Relaxed surfaces of Ba2IrSi3 (P6/mmm)

Miller indices refer to the conventional cell with roughly a = 8.3 Å, c = 4.8 Å. A slab's termination, or an adsorbate's site, needn't be the most stable one. Unless it was free, the lattice is the bulk crystal's, which may come from another functional.

A (20-21) slab with Ba8 beyond the crystal's formula (Ba20Ir6Si18), relaxed in r2SCAN:
44
Lattice="8.3416 0 0 4.1708 12.4703 0 0 0 30.521" pbc="T T F"
Ba 8.342 1.369 8.029
Ba 4.171 1.059 8.128
Si 2.077 1.627 10.447
Si 6.264 1.627 10.447
Ba 8.342 4.456 10.938
Ba 6.247 10.822 10.874
Ba 10.437 10.822 10.874
Ba 4.171 4.272 10.991
Ir 4.171 0.844 11.281
Si 8.342 0.86 11.411
Ir 4.171 11.719 13.173
Si 8.342 11.805 13.213
Si 2.067 5.482 13.392
Si 6.275 5.482 13.392
Ba 2.086 2.037 13.801
Ba 6.255 2.037 13.801
Ba 4.171 8.292 13.881
Ba 8.342 8.358 13.872
Ir 4.171 4.89 14.211
Si 6.199 11.053 14.243
Si 10.485 11.053 14.243
Si 8.342 4.739 14.427
Si 4.171 3.504 16.094
Ir 8.342 3.353 16.31
Si 6.199 9.661 16.278
Si 10.485 9.661 16.278
Ba 4.171 12.422 16.64
Ba 8.342 12.355 16.649
Ba 2.085 6.206 16.72
Ba 6.257 6.206 16.72
Si 2.104 2.761 17.129
Si 6.237 2.761 17.129
Si 8.342 8.908 17.308
Ir 4.171 8.994 17.348
Si 4.171 7.383 19.11
Ir 8.342 7.399 19.24
Ba 8.342 3.971 19.53
Ba 4.171 3.787 19.583
Ba 6.247 9.892 19.647
Ba 10.437 9.892 19.647
Si 6.248 6.616 20.074
Si 10.435 6.616 20.074
Ba 8.342 7.184 22.393
Ba 4.171 6.874 22.492

A (20-21) slab with Ba12Si12 beyond the crystal's formula (Ba32Ir10Si42), relaxed in r2SCAN:
84
Lattice="13.1493 0 0 -5.2917 15.8217 0 0 0 25.7211" pbc="T T F"
Si 4.574 3.873 8.12
Si 3.543 7.698 8.118
Ba 7.593 2.53 8.166
Si 8.805 11.695 8.193
Ba 4.998 15.066 8.33
Ba 0.275 6.588 8.359
Ba 6.926 6.65 8.391
Ba 1.398 2.672 8.481
Ba -1.174 10.588 8.538
Ba 5.525 10.606 8.47
Ba -2.503 14.51 8.525
Ir 3.254 5.549 8.925
Si 10.761 2.356 9.026
Si 10.008 4.646 9.022
Si 8.626 9.537 9.025
Si 4.516 1.731 9.116
Si 2.104 9.235 9.127
Si 7.449 13.342 9.103
Ir 3.097 0.989 10.763
Si 1.923 5.04 10.769
Ir 0.509 9.034 10.773
Si 9.651 1.163 10.855
Si 8.498 4.92 10.858
Si 7.219 8.969 10.945
Si -0.821 12.93 10.898
Si 5.819 12.98 10.946
Ba 10.463 7.8 11.343
Ba 2.588 11.892 11.3
Ba 1.177 15.799 11.345
Ba 5.249 4.092 11.445
Ba 13.035 0.015 11.484
Ba 4.052 7.889 11.494
Ba 9.133 11.815 11.525
Ba -1.21 3.998 11.6
Si 0.605 6.907 11.731
Ir 4.467 14.772 11.685
Si 1.995 2.757 11.811
Ir 7.326 6.759 11.751
Si -0.709 10.731 11.861
Si -2.121 14.732 11.865
Si 8.244 2.753 11.957
Si 5.776 10.756 12.028
Si 3.284 14.264 13.694
Si 6.108 6.445 13.764
Si -0.792 6.441 13.91
Si -1.968 10.288 13.857
Si -3.38 14.288 13.86
Si 0.598 2.291 13.99
Ir 7.026 2.439 13.97
Ir 4.593 10.248 14.036
Ba 2.413 5.2 14.121
Ba 10.3 1.309 14.227
Ba 1.317 9.183 14.237
Ba -0.073 13.205 14.196
Ba 9.103 5.106 14.276
Ba 3.889 1.399 14.378
Ba 7.883 9.221 14.377
Ba 6.472 13.128 14.421
Si 7.133 0.23 14.776
Si 3.241 12.04 14.775
Si -3.268 12.09 14.823
Ir 0.694 0.164 14.948
Si 5.854 4.278 14.863
Si 4.701 8.035 14.866
Si -0.72 4.158 14.952
Ir -1.894 8.209 14.958
Si 9.836 7.468 16.605
Si 1.612 11.678 16.618
Si 6.957 15.785 16.595
Si 4.344 4.552 16.699
Si 3.592 6.842 16.695
Si 0.434 15.483 16.696
Ir 11.098 3.649 16.796
Ba -0.195 6.526 17.24
Ba -1.586 10.51 17.196
Ba -2.915 14.432 17.183
Ba 7.426 2.548 17.33
Ba 3.535 14.414 17.252
Ba 0.927 2.61 17.362
Ba 4.062 9.954 17.391
Si 0.255 13.325 17.528
Si 10.809 1.5 17.603
Si 9.778 5.325 17.601
Ba 6.759 6.668 17.556

A (20-21) slab with Ba20Si20 beyond the crystal's formula (Ba40Ir10Si50), relaxed in r2SCAN:
100
Lattice="13.1493 0 0 -5.2917 15.8217 0 0 0 28.6653" pbc="T T F"
Si 11.615 3.87 8.242
Si 8.912 11.781 8.219
Ba 8.471 2.805 8.335
Ba 7.443 6.873 8.312
Ba 4.889 14.833 8.324
Ba 5.657 10.713 8.462
Ba 0.193 6.665 8.564
Ba -1.16 10.58 8.562
Ba 1.491 2.78 8.726
Ba -2.467 14.466 8.697
Si 10.143 5.47 9.048
Si 11.458 1.744 9.127
Si 2.119 9.511 9.099
Si 8.709 9.634 9.052
Si 7.534 13.385 9.133
Ir 0.65 9.013 10.759
Si 9.854 1.093 10.872
Si 8.516 5.04 10.861
Si 7.198 9.004 10.885
Si 5.896 12.971 10.898
Si 1.828 5.125 10.995
Si -0.748 12.828 10.977
Ba 5.269 4.025 11.336
Ba 1.349 15.775 11.328
Ba 3.98 7.917 11.355
Ba 2.663 11.899 11.353
Ba 0.014 -0.002 11.512
Ba 10.443 7.894 11.473
Ba -1.332 4 11.566
Ba -3.943 11.819 11.568
Ir 7.176 6.786 11.677
Ir 4.533 14.718 11.694
Si 8.46 2.833 11.852
Si 0.572 6.943 11.936
Si -0.65 10.625 11.936
Si 5.841 10.741 11.918
Si 1.84 2.977 11.981
Si -2.032 14.553 11.963
Ir 7.11 2.377 13.703
Si 5.935 6.376 13.658
Si 3.274 14.295 13.661
Ir 4.526 10.311 13.817
Si 0.575 2.376 13.949
Si -3.394 14.272 13.941
Si -0.728 6.437 13.974
Si -1.991 10.246 13.974
Ba 3.83 1.279 14.257
Ba 10.443 1.305 14.311
Ba 2.566 5.256 14.333
Ba 9.14 5.256 14.333
Ba -0.08 13.167 14.333
Ba 6.495 13.167 14.333
Ba 1.302 9.233 14.409
Ba 7.837 9.208 14.354
Si 7.123 0.266 14.691
Si 5.86 4.075 14.692
Si 4.556 8.136 14.717
Si 3.234 12.062 14.724
Ir 0.606 0.201 14.848
Si -0.804 4.136 15.007
Ir -1.978 8.136 14.962
Si -3.434 12.039 15.004
Si 4.559 3.569 16.729
Si 3.292 7.536 16.684
Si 1.872 11.781 16.702
Si 7.148 15.592 16.747
Si 0.49 15.709 16.73
Si 9.821 7.679 16.813
Ir 11.105 3.726 16.988
Ir 8.456 11.616 16.971
Ba 6.463 6.512 17.1
Ba 3.782 14.515 17.098
Ba 7.837 2.618 17.192
Ba 5.117 10.514 17.153
Ba 1.151 2.595 17.311
Ba -0.137 6.487 17.329
Ba -1.509 10.559 17.338
Ba -2.824 14.435 17.313
Si 3.304 5.388 17.671
Si 0.588 13.506 17.688
Si 11.083 1.509 17.781
Si 9.765 5.472 17.804
Si 8.427 9.42 17.793
Si 7.093 13.363 17.767
Ir 4.482 1.499 17.907
Si 6.823 8.768 19.538
Si 5.455 12.949 19.532
Si 9.572 0.878 19.614
Si 3.013 1.001 19.567
Si 8.138 5.042 19.617
Ba 3.641 7.732 19.939
Ba 2.307 11.868 19.969
Ba 4.939 3.847 20.101
Ba 1 15.754 20.103
Ba 7.333 15.621 20.203
Ba 9.81 7.707 20.33
Ba 8.1 11.501 20.341
Ba 10.837 3.639 20.353
Si 6.666 6.642 20.423
Si 4.077 14.553 20.447

A (20-21) slab with Ba12Si14 beyond the crystal's formula (Ba32Ir10Si44), relaxed in r2SCAN:
86
Lattice="13.1493 0 0 -5.2917 15.8217 0 0 0 25.7211" pbc="T T F"
Si 2 11.787 8.113
Si 11.432 3.747 8.229
Si 8.681 11.774 8.169
Si 0.793 15.57 8.154
Ba 7.444 6.842 8.29
Ba -1.249 10.67 8.332
Ba -2.468 14.504 8.348
Ba 5.404 10.698 8.353
Ba 4.189 14.626 8.414
Ba 8.156 2.641 8.477
Ba 0.068 6.618 8.528
Ba 1.433 2.62 8.56
Si 8.569 9.638 9.009
Ir 0.641 13.427 8.968
Si 7.258 13.385 9.006
Si 4.725 1.36 9.15
Si 11.25 1.612 9.096
Si 10.063 5.381 9.101
Si 1.886 9.664 9.083
Ir 3.165 1.12 10.831
Ir 0.507 8.91 10.77
Si 7.059 8.962 10.803
Si -0.708 12.962 10.809
Si 1.824 5.003 10.879
Si 8.454 5.005 10.925
Si 5.807 12.962 10.89
Si 9.832 1.079 11.006
Ba 3.86 7.908 11.283
Ba 5.239 3.938 11.351
Ba 10.399 7.909 11.402
Ba 7.803 15.767 11.433
Ba 11.779 3.909 11.548
Ba 2.616 11.946 11.455
Ba 9.16 11.89 11.462
Ba 1.371 15.791 11.521
Ir 7.128 6.783 11.69
Si 0.546 6.811 11.824
Si -0.684 10.665 11.753
Si -2.025 14.816 11.792
Si 1.921 2.815 11.866
Si 5.724 10.702 11.881
Ir 4.596 14.725 11.878
Si 8.441 2.828 12.051
Si 5.911 6.37 13.67
Ir 4.464 10.294 13.844
Si 3.337 14.317 13.84
Si 0.657 2.387 13.897
Si -0.718 6.383 13.855
Si -2.064 10.204 13.929
Ir 7.224 2.416 14.031
Si -3.405 14.355 13.969
Ba 2.573 5.289 14.174
Ba 7.689 9.229 14.2
Ba 3.953 1.289 14.32
Ba 1.258 9.253 14.288
Ba -0.1 13.13 14.259
Ba 6.444 13.073 14.266
Ba 10.492 1.29 14.438
Ba 9.113 5.26 14.371
Si 4.52 8.119 14.715
Si -0.621 4.195 14.843
Si 5.898 4.193 14.796
Si 3.254 12.058 14.831
Si 7.293 0.236 14.918
Ir -1.962 8.078 14.89
Si -3.381 12.058 14.912
Ir 0.696 0.288 14.951
Si 4.289 3.817 16.621
Si 3.102 7.586 16.625
Si 9.627 7.838 16.571
Si 7.174 15.356 16.638
Si 1.802 11.634 16.716
Si 0.491 15.382 16.712
Ir 8.42 11.593 16.753
Ba 1.135 2.58 17.193
Ba -0.23 6.578 17.161
Ba 6.196 6.557 17.244
Ba 4.871 10.394 17.307
Ba 6.909 2.356 17.431
Ba -1.621 10.516 17.373
Ba -2.84 14.35 17.389
Ba 3.657 14.321 17.368
Si 2.92 5.451 17.492
Si 8.267 9.449 17.568
Si 0.379 13.245 17.552
Si 7.06 13.233 17.608

A (20-21) slab with Ba4Si8 beyond the crystal's formula (Ba16Ir6Si26), relaxed in r2SCAN:
48
Lattice="8.3416 0 0 4.1708 12.4703 0 0 0 25.7211" pbc="T T F"
Si 4.171 11.832 8.058
Si 8.342 11.909 8.051
Si 2.099 5.541 8.245
Si 6.243 5.541 8.245
Ba 8.342 8.376 8.245
Ba 2.09 2.155 8.293
Ba 6.251 2.155 8.293
Ba 4.171 8.328 8.412
Ir 4.171 4.804 8.897
Si 6.278 11.037 8.995
Si 10.406 11.037 8.995
Si 8.342 4.801 9.066
Si 4.171 3.461 10.782
Ir 8.342 3.378 10.903
Si 6.196 9.575 10.883
Si 10.487 9.575 10.883
Ba 8.342 12.442 11.414
Ba 2.095 6.221 11.48
Ba 6.247 6.221 11.48
Ba 4.171 12.405 11.467
Si 2.043 2.695 11.804
Si 6.299 2.695 11.804
Ir 4.171 8.92 11.844
Si 8.342 8.885 11.861
Si 2.043 1.363 13.917
Si 6.299 1.363 13.917
Si 4.171 7.643 13.86
Ir 8.342 7.608 13.878
Ba 6.266 10.308 14.241
Ba 10.417 10.308 14.241
Ba 4.171 4.087 14.308
Ba 8.342 4.123 14.255
Ir 8.342 0.68 14.818
Si 6.316 6.953 14.838
Si 10.367 6.953 14.838
Si 4.171 0.597 14.94
Si 2.107 5.492 16.726
Si 6.235 5.492 16.726
Si 4.171 11.728 16.655
Ir 8.342 11.725 16.824
Ba 8.342 8.201 17.309
Ba 2.09 1.903 17.428
Ba 6.251 1.903 17.428
Ba 4.171 8.153 17.476
Si 6.269 10.987 17.476
Si 10.414 10.987 17.476
Si 4.171 4.62 17.67
Si 8.342 4.697 17.663

A (20-21) slab with Ba4Si6 beyond the crystal's formula (Ba16Ir6Si24), relaxed in r2SCAN:
46
Lattice="8.3416 0 0 4.1708 12.4703 0 0 0 25.7211" pbc="T T F"
Si 2.115 5.561 8.226
Si 6.227 5.561 8.226
Si 8.342 11.884 8.214
Ba 8.342 8.425 8.312
Ba 2.144 2.181 8.363
Ba 6.198 2.181 8.363
Ba 4.171 8.498 8.432
Ir 4.171 4.795 8.883
Si 8.342 4.784 9.004
Si 6.328 11.081 9
Si 10.355 11.081 9
Ir 8.342 3.346 10.841
Si 4.171 3.487 10.799
Si 6.255 9.585 10.893
Si 10.429 9.585 10.893
Ba 4.171 12.4 11.311
Ba 6.275 6.21 11.461
Ba 10.408 6.21 11.461
Ba 8.342 12.431 11.467
Si 2.016 2.716 11.82
Si 6.326 2.716 11.82
Ir 4.171 8.984 11.796
Si 8.342 8.888 11.979
Si 4.171 7.64 13.742
Si 2.016 1.342 13.901
Si 6.326 1.342 13.901
Ir 8.342 7.544 13.925
Ba 4.171 4.098 14.254
Ba 6.237 10.319 14.26
Ba 10.446 10.319 14.26
Ba 8.342 4.129 14.41
Si 6.258 6.944 14.828
Si 10.425 6.944 14.828
Si 4.171 0.571 14.922
Ir 8.342 0.713 14.88
Si 2.157 5.448 16.721
Si 6.184 5.448 16.721
Si 4.171 11.744 16.717
Ir 8.342 11.734 16.839
Ba 8.342 8.031 17.289
Ba 2.144 1.877 17.358
Ba 6.198 1.877 17.358
Ba 4.171 8.103 17.41
Si 4.171 4.645 17.507
Si 6.286 10.968 17.496
Si 10.398 10.968 17.496

A (20-21) slab with Ba16Si14 beyond the crystal's formula (Ba40Ir12Si50), relaxed in r2SCAN:
102
Lattice="13.1493 0 0 -5.2917 15.8217 0 0 0 28.6653" pbc="T T F"
Si 8.87 11.779 8.148
Ba 7.798 6.762 8.305
Ba 4.992 15.105 8.324
Ba 7.755 2.593 8.399
Ba 5.639 10.691 8.418
Ba -1.157 10.661 8.522
Ba -2.453 14.543 8.561
Ba 1.404 2.677 8.706
Ba 0.115 6.6 8.664
Si 10.919 2.361 9.043
Si 10.158 4.671 9.023
Si 8.736 9.639 9.018
Si 7.478 13.391 9.05
Si 2.076 9.463 9.05
Si 4.639 1.585 9.182
Ir 0.597 8.978 10.693
Ir 3.133 1.066 10.794
Si 7.216 8.962 10.835
Si 9.788 1.193 10.905
Si 8.553 4.934 10.881
Si -0.799 12.933 10.947
Si 5.849 13.003 10.858
Si 1.843 5.007 10.955
Ba 3.991 7.862 11.257
Ba 2.631 11.92 11.293
Ba 5.233 3.994 11.389
Ba 1.282 15.796 11.415
Ba 13.056 0.015 11.514
Ba 10.46 7.846 11.453
Ba 9.163 11.857 11.514
Ir 7.233 6.739 11.611
Ba -1.263 3.98 11.724
Ir 4.532 14.785 11.654
Si 5.846 10.743 11.824
Si 0.588 6.875 11.906
Si -0.709 10.675 11.85
Si -2.11 14.756 11.93
Si 1.925 2.775 11.987
Si 8.406 2.818 11.951
Si 5.959 6.417 13.6
Si 3.305 14.278 13.646
Ir 4.554 10.332 13.732
Ir 7.145 2.376 13.855
Si -0.71 6.445 13.924
Si -1.995 10.253 13.862
Si 0.589 2.332 14.024
Si -3.424 14.304 13.959
Ba 2.566 5.256 14.333
Ba 9.14 5.256 14.333
Ba 1.298 9.237 14.276
Ba 7.85 9.23 14.294
Ba -0.08 13.167 14.333
Ba 6.495 13.167 14.333
Ba 3.834 1.275 14.39
Ba 10.431 1.282 14.371
Si 4.542 8.18 14.641
Si 5.841 4.067 14.741
Si 3.264 12.03 14.706
Si 7.126 0.26 14.803
Ir -2.014 8.136 14.81
Ir 0.578 0.18 14.933
Si -3.465 12.056 15.019
Si -0.828 4.095 15.065
Si 3.207 7.737 16.679
Si 9.875 7.694 16.714
Si 1.95 11.578 16.735
Si 4.543 3.637 16.759
Si 7.144 15.591 16.842
Si 0.549 15.659 16.815
Ba 6.394 6.532 16.942
Ir 8.457 11.549 17.011
Ir 11.048 3.773 17.055
Ba 7.821 2.666 17.212
Ba 5.225 10.497 17.151
Ba 3.826 14.477 17.151
Ba -0.102 6.518 17.276
Ba -1.442 10.538 17.25
Ba 1.141 2.65 17.408
Ba -2.791 14.414 17.373
Si 3.289 5.505 17.71
Si 0.639 13.401 17.718
Si 11.065 1.55 17.83
Si 9.728 5.578 17.785
Si 8.493 9.319 17.76
Si 7.14 13.331 17.808
Ir 1.999 9.446 17.872
Ir 4.535 1.534 17.972
Si 0.493 8.927 19.483
Si 9.544 0.873 19.647
Si 3.056 1.05 19.615
Si 8.123 5.841 19.643
Si 7.362 8.151 19.623
Si 5.511 12.943 19.616
Ba 5.017 3.912 20.001
Ba 3.728 7.835 19.96
Ba 2.293 11.791 20.104
Ba 0.997 15.673 20.143
Ba 7.351 15.643 20.247
Ba -2.623 7.919 20.266
Ba 7.997 11.229 20.341
Ba 10.483 3.75 20.361
Si 4.119 14.555 20.518

A (20-21) slab with Ba20Si18 beyond the crystal's formula (Ba40Ir10Si48), relaxed in r2SCAN:
98
Lattice="13.1493 0 0 -5.2917 15.8217 0 0 0 28.6653" pbc="T T F"
Si 8.981 11.86 8.193
Ba 7.88 2.624 8.322
Ba 7.841 6.791 8.276
Ba 5.1 15.164 8.32
Ba 5.725 10.767 8.421
Ba -1.104 10.669 8.509
Ba 0.123 6.647 8.651
Ba -2.354 14.55 8.737
Ba 1.328 2.754 8.851
Si 10.205 4.717 9.031
Si 2.103 9.472 9.044
Si 8.785 9.682 8.991
Si 10.991 2.414 9.055
Si 7.594 13.465 9.109
Ir 0.634 8.984 10.699
Si 7.25 8.987 10.822
Si 9.829 1.214 10.901
Si 8.552 4.947 10.859
Si 5.9 13.043 10.857
Si 1.821 5.098 10.979
Si -0.735 12.842 10.993
Ba 4.013 7.885 11.243
Ba 2.682 11.906 11.286
Ba 5.221 4.017 11.358
Ba 10.475 7.85 11.448
Ba 1.339 15.743 11.398
Ba -0.009 0.048 11.573
Ir 7.234 6.752 11.577
Ba -3.94 11.839 11.552
Ir 4.563 14.812 11.651
Ba -1.272 4.029 11.76
Si 5.865 10.751 11.831
Si 8.39 2.82 11.905
Si 0.601 6.935 11.943
Si -0.658 10.62 11.887
Si 1.813 2.94 12.021
Si -2.05 14.551 12.003
Si 5.971 6.421 13.564
Si 3.317 14.282 13.62
Ir 7.073 2.355 13.76
Ir 4.557 10.337 13.751
Si -1.977 10.241 13.898
Si 0.564 2.367 14.05
Si -0.707 6.456 13.96
Si -3.412 14.261 13.981
Ba 3.794 1.264 14.304
Ba 2.566 5.256 14.333
Ba 9.14 5.256 14.333
Ba 7.87 9.225 14.302
Ba -0.08 13.167 14.333
Ba 6.495 13.167 14.333
Ba 10.411 1.287 14.363
Ba 1.338 9.249 14.361
Si 4.567 8.145 14.616
Si 5.838 4.056 14.705
Si 3.252 12.073 14.684
Si 7.109 0.271 14.767
Ir 0.575 0.175 14.915
Ir -1.942 8.157 14.905
Si -3.478 12.052 15.045
Si -0.839 4.091 15.101
Si 3.319 7.572 16.644
Si 4.53 3.577 16.722
Si 1.89 11.783 16.663
Si 9.891 7.692 16.76
Si 7.124 15.583 16.835
Si 0.498 15.713 16.778
Ba 6.404 6.483 16.905
Ir 8.427 11.522 17.015
Ir 11.047 3.76 17.088
Ba 5.141 10.464 17.093
Ba 3.78 14.495 17.113
Ba 7.806 2.662 17.217
Ba -0.089 6.495 17.308
Ba -1.499 10.591 17.268
Ba 1.119 2.627 17.422
Ba -2.842 14.428 17.379
Si 3.311 5.414 17.687
Si 0.575 13.492 17.672
Si 11.031 1.525 17.844
Si 9.729 5.565 17.806
Si 8.452 9.298 17.764
Si 7.09 13.291 17.808
Ir 4.498 1.528 17.966
Si 3.029 1.04 19.622
Si 8.076 5.795 19.634
Si 7.29 8.098 19.61
Si 5.396 12.869 19.556
Si 9.496 0.831 19.674
Ba 3.804 7.758 19.814
Ba 2.193 11.783 19.929
Ba 5.008 3.865 20.015
Ba 7.264 15.567 20.245
Ba 0.944 15.665 20.157
Ba 10.401 7.888 20.343
Ba 7.889 11.17 20.345
Ba 10.44 3.721 20.389
Si 4.008 14.474 20.472

A (20-21) slab with Ba12Si16 beyond the crystal's formula (Ba32Ir10Si46), relaxed in r2SCAN:
88
Lattice="8.3416 0 0 0 24.9405 0 0 0 25.7211" pbc="T T F"
Si 6.731 5.884 7.698
Ba 4.319 9.007 8.149
Si 0.051 12.124 8.134
Ba 0.018 8.758 8.165
Ba 6.059 2.229 8.421
Ba 2.065 14.804 8.382
Ba 6.335 14.807 8.373
Si 2.063 18.159 8.363
Si 6.287 18.174 8.371
Si 4.156 24.365 8.358
Ba 1.984 1.989 8.548
Ba 4.165 20.932 8.476
Ba 8.338 21.051 8.599
Si 8.108 4.709 8.94
Si 2.047 11.256 8.897
Si 6.396 11.285 8.926
Ir 0.004 17.382 8.984
Si 4.178 17.378 9.127
Si 2.164 23.571 9.221
Si 6.167 23.581 9.172
Ir 8.34 3.298 10.723
Si 2.126 9.564 10.656
Si 6.277 9.638 10.726
Si 4.129 3.24 10.864
Ir 4.175 15.887 10.914
Si 0.006 16.019 10.857
Si 2.072 22.081 11.126
Si 6.254 22.087 11.102
Ba 2.035 6.163 11.184
Ba 6.171 6.209 11.166
Ba 4.188 12.452 11.271
Ba 0.035 12.458 11.404
Ba 8.327 24.824 11.5
Ir 4.194 8.93 11.557
Ba 2.079 18.728 11.619
Ba 6.241 18.725 11.634
Ba 4.167 24.89 11.63
Si 0.013 8.858 11.75
Si 6.319 2.676 11.786
Si 6.199 15.208 11.839
Si 2.017 2.662 11.86
Si 2.151 15.222 11.852
Ir 8.324 21.482 12.035
Si 4.175 21.367 12.192
Si 4.167 7.632 13.529
Ir 0.017 7.517 13.687
Si 2.023 1.382 13.935
Si 6.325 1.396 13.861
Si 2.143 13.791 13.882
Si 6.191 13.777 13.869
Si 8.329 20.141 13.971
Ba 4.175 4.109 14.091
Ba 2.1 10.274 14.087
Ba 6.263 10.27 14.102
Ba 0.015 4.175 14.221
Ir 4.148 20.069 14.164
Ba 8.306 16.541 14.317
Ba 4.153 16.547 14.45
Ba 6.307 22.835 14.537
Si 2.088 6.912 14.619
Si 6.269 6.918 14.595
Ba 2.17 22.789 14.555
Ir 4.167 13.112 14.808
Si 4.213 0.818 14.857
Si 8.336 12.98 14.864
Ir 0.002 0.76 14.998
Si 2.065 19.361 14.995
Si 6.216 19.435 15.066
Si 2.175 5.418 16.549
Si 6.177 5.427 16.5
Si 4.163 11.621 16.595
Ir 8.338 11.617 16.738
Si 1.945 17.714 16.796
Si 6.294 17.743 16.824
Si 0.234 24.29 16.781
Ba 0.004 7.947 17.122
Ba 6.358 2.069 17.173
Ba 4.177 8.067 17.245
Ba 2.282 1.829 17.301
Ba 2.006 14.192 17.349
Ba 6.277 14.195 17.339
Si 4.186 4.634 17.363
Si 2.054 10.825 17.35
Si 6.278 10.839 17.358
Si 8.291 16.875 17.587
Ba 4.023 19.991 17.572
Ba 8.324 20.241 17.556
Si 1.61 23.115 18.023

A (20-21) slab with Ba8Si10 beyond the crystal's formula (Ba16Ir4Si22), relaxed in r2SCAN:
42
Lattice="8.3416 0 0 4.1708 12.4703 0 0 0 25.7211" pbc="T T F"
Si 6.608 5.972 7.845
Ba 4.311 9.01 8.33
Si 8.363 12.121 8.254
Ba 6.091 2.39 8.434
Ba 8.346 8.737 8.36
Ba 2.016 2.199 8.561
Si 10.362 11.256 9.026
Si 8.082 4.874 9.056
Si 6.39 11.277 9.108
Ir 8.346 3.398 10.788
Si 10.461 9.588 10.849
Si 4.138 3.313 10.925
Si 6.261 9.651 10.943
Ba 6.145 6.259 11.347
Ba 10.379 6.212 11.388
Ba 4.165 12.396 11.418
Ba 8.37 12.453 11.547
Si 6.328 2.734 11.825
Ir 4.173 8.96 11.795
Si 2.017 2.684 11.883
Si 8.353 8.865 11.957
Si 6.324 1.374 13.838
Si 4.159 7.664 13.765
Si 2.014 1.324 13.897
Ir 8.339 7.569 13.926
Ba 4.142 4.075 14.174
Ba 8.348 4.132 14.303
Ba 10.476 10.316 14.333
Ba 6.368 10.269 14.374
Si 4.204 0.745 14.796
Si 6.251 6.878 14.778
Ir 8.337 0.66 14.934
Si 10.393 6.941 14.872
Si 6.122 5.252 16.613
Si 2.15 5.272 16.695
Si 4.431 11.655 16.666
Ba 6.326 1.86 17.16
Ba 2.251 1.668 17.287
Ba 8.202 7.519 17.391
Ba 4.167 7.792 17.361
Si 4.15 4.408 17.467
Si 5.905 10.557 17.876

A (20-21) slab with Ba24Si22 beyond the crystal's formula (Ba40Ir8Si46), relaxed in r2SCAN:
94
Lattice="13.1493 0 0 -5.2917 15.8217 0 0 0 27.5768" pbc="T T F"
Ba -2.454 7.982 7.702
Ba -2.538 12.334 7.711
Ba 0.056 0.001 7.756
Ba 0.767 4.652 7.943
Ba 6.819 0.087 8.083
Ba 2.848 11.887 8.092
Si 2.637 1.883 8.216
Ba 5.601 3.933 8.179
Si 0.682 8.016 8.249
Ba 4.193 8.081 8.263
Si -0.252 10.252 8.435
Si -2.021 15.386 8.398
Si 4.736 14.794 8.563
Si 1.015 2.202 10.032
Si -0.485 6.761 10.016
Ir 3.236 14.259 10.173
Si -1.94 10.322 10.253
Si -3.255 14.334 10.287
Si 7.275 2.3 10.428
Si 4.476 10.415 10.483
Ba 10.726 1.436 10.795
Ba 9.504 5.195 10.814
Ba 7.923 9.309 10.802
Ba 6.647 13.174 10.764
Ba -0.039 13.186 10.92
Ba 2.827 5.359 11.039
Ir -3.263 12.1 11.034
Ba 4.123 1.337 11.08
Si -2.007 8.133 11.226
Ba 1.386 9.33 11.18
Si 0.686 0.209 11.325
Si 7.331 0.087 11.405
Si 5.979 4.081 11.376
Si 3.202 12.222 11.437
Si 4.467 8.265 11.494
Si 8.661 11.719 13.028
Ir 9.809 7.617 13.098
Si 11.042 3.699 13.298
Ir 7.247 15.669 13.29
Si 4.611 3.769 13.359
Si 1.864 11.778 13.436
Si 0.676 15.52 13.355
Si 3.212 7.637 13.483
Ba -0.1 6.562 13.748
Ba 6.496 6.572 13.693
Ba 1.283 2.628 13.788
Ba 7.858 2.628 13.788
Ba -1.363 10.539 13.788
Ba 5.212 10.539 13.788
Ba -2.626 14.516 13.829
Ba 3.927 14.506 13.884
Si 8.56 9.3 14.141
Si 7.211 13.441 14.094
Si 11.104 1.487 14.218
Si 9.747 5.558 14.222
Si 4.673 1.557 14.278
Ir 3.177 5.409 14.286
Si 1.763 9.359 14.549
Ir 0.614 13.46 14.479
Si 7.221 8.856 16.14
Si 5.956 12.813 16.083
Si 9.736 1.175 16.2
Si 8.384 5.169 16.172
Si 1.88 5.047 16.252
Ba 9.037 11.748 16.397
Si -0.719 12.945 16.351
Ba 11.592 3.919 16.497
Ir 0.537 8.978 16.543
Ba 7.596 15.719 16.538
Ba 10.462 7.892 16.657
Ba 6.211 0.061 16.763
Ba 4.989 3.82 16.782
Ba 3.777 7.904 16.812
Ba 2.5 11.768 16.775
Si 8.44 2.956 17.149
Si 5.947 10.663 17.094
Si 0.529 6.744 17.29
Si -0.786 10.756 17.324
Ir 7.188 6.819 17.404
Si 1.551 3.054 17.545
Si -2.241 14.317 17.561
Si 5.687 6.284 19.014
Si -2.474 10.825 19.142
Si -0.705 5.692 19.178
Ba 6.23 12.997 19.313
Si -3.408 13.062 19.328
Ba 10.114 1.323 19.398
Si -0.071 3.373 19.361
Ba 8.896 5.169 19.494
Ba 7.575 9.191 19.485
Ba 1.799 0.604 19.634
Ba 2.51 5.255 19.821
Ba -0.188 8.744 19.866
Ba -0.272 13.096 19.875
